Relaxed structures: Hg0.6875Mg0.3125Te/MgTe on Hg0.625Zn0.375Te(001)

Each layer is strained to the substrate's lattice, and an alloy is one quasirandom cell.

Bulk Hg0.6875Mg0.3125Te, strained in its (001) plane (11 Hg, 5 Mg and 16 Te atoms), relaxed in r2SCAN+rVV10:
32
Lattice="9.0071 0 0 0 9.0071 0 0 0 13.4016" pbc="T T T"
Hg 8.989 0.011 0.833
Hg 0.012 4.52 0.796
Hg 4.515 4.483 0.83
Mg 4.477 8.986 0.813
Te 2.264 0.008 2.488
Te 6.704 0.008 2.482
Te 2.25 4.511 2.501
Te 6.775 4.515 2.504
Hg 2.248 2.257 4.192
Hg 6.758 2.256 4.182
Hg 2.249 6.769 4.19
Hg 6.743 6.776 4.184
Te 9.003 2.248 5.881
Te 4.507 2.267 5.886
Te 4.5 6.708 5.889
Te 8.997 6.775 5.867
Hg 4.518 8.992 7.533
Hg 9.003 0.005 7.584
Hg 0.016 4.518 7.553
Mg 4.527 4.481 7.561
Te 2.298 4.529 9.217
Te 6.732 4.521 9.238
Te 2.267 8.959 9.243
Te 6.747 9.005 9.28
Hg 2.251 2.242 10.885
Mg 6.73 2.278 10.86
Mg 2.276 6.728 10.913
Mg 6.746 6.744 10.906
Te 8.966 2.258 12.522
Te 0.007 6.773 12.503
Te 4.51 6.774 12.548
Te 4.535 2.21 12.561

A superlattice of the two layers (18 Hg, 30 Mg and 48 Te atoms), relaxed in r2SCAN:
96
Lattice="9.0071 0 0 0 9.0071 0 0 0 39.7568" pbc="T T T"
Hg 8.997 0.008 0.837
Hg 0.01 4.512 0.793
Hg 4.51 4.484 0.818
Mg 4.489 8.995 0.819
Te 2.276 0.005 2.494
Te 6.71 0.007 2.486
Te 2.25 4.505 2.505
Te 6.769 4.505 2.499
Hg 2.251 2.253 4.203
Hg 6.755 2.253 4.193
Hg 2.25 6.765 4.196
Hg 6.742 6.768 4.185
Te 9.003 2.244 5.893
Te 4.507 2.271 5.905
Te 4.502 6.707 5.9
Te 8.996 6.77 5.875
Hg 4.518 8.991 7.549
Hg 9.001 0 7.598
Hg 0.012 4.515 7.568
Mg 4.522 4.487 7.57
Te 2.3 4.533 9.231
Te 6.723 4.517 9.252
Te 2.266 8.956 9.261
Te 6.747 9.006 9.298
Hg 2.259 2.244 10.9
Mg 6.739 2.276 10.875
Mg 2.269 6.729 10.927
Mg 6.742 6.744 10.908
Te 8.969 2.259 12.535
Te 9.006 6.769 12.509
Te 4.547 2.213 12.577
Te 4.509 6.784 12.556
Hg 8.992 0.007 14.246
Hg 0.009 4.52 14.216
Hg 4.516 4.492 14.244
Mg 4.488 8.992 14.231
Te 2.271 0.008 15.898
Te 6.709 0.007 15.901
Te 2.251 4.514 15.921
Te 6.773 4.52 15.931
Hg 2.249 2.257 17.608
Hg 6.756 2.257 17.605
Hg 2.248 6.773 17.61
Hg 6.749 6.78 17.616
Te 4.503 2.25 19.319
Te 9.005 2.251 19.316
Te 4.497 6.758 19.326
Te 9.005 6.763 19.318
Mg 0 0.002 20.939
Mg 4.502 0.003 20.939
Mg 4.501 4.502 20.936
Mg 9.006 4.506 20.931
Te 2.251 0.002 22.573
Te 6.755 0.001 22.571
Te 2.248 4.504 22.569
Te 6.755 4.504 22.568
Mg 2.25 2.254 24.204
Mg 6.755 2.253 24.203
Mg 2.25 6.755 24.203
Mg 6.755 6.755 24.202
Te 4.503 2.252 25.836
Te 9.006 2.252 25.837
Te 4.503 6.755 25.836
Te 9.006 6.756 25.836
Mg -0.001 0 27.469
Mg 4.503 0 27.469
Mg -0.001 4.504 27.469
Mg 4.503 4.504 27.469
Te 2.251 0 29.103
Te 6.755 0 29.103
Te 2.251 4.503 29.102
Te 6.755 4.503 29.102
Mg 2.25 2.252 30.735
Mg 6.756 2.252 30.735
Mg 2.25 6.754 30.735
Mg 6.756 6.755 30.735
Te -0.001 2.254 32.37
Te 4.503 2.253 32.366
Te -0.001 6.753 32.369
Te 4.503 6.753 32.366
Mg -0.001 -0.001 33.998
Mg 4.503 -0.001 33.994
Mg 4.502 4.503 33.999
Mg 9.005 4.503 34.007
Te 2.254 4.503 35.635
Te 6.75 4.503 35.636
Te 2.254 9.006 35.626
Te 6.753 9.006 35.627
Mg 2.264 2.248 37.26
Mg 6.742 2.248 37.262
Mg 2.266 6.757 37.262
Mg 6.739 6.757 37.263
Te 0 2.247 38.861
Te 4.502 2.198 38.897
Te 0 6.771 38.861
Te 4.502 6.789 38.903
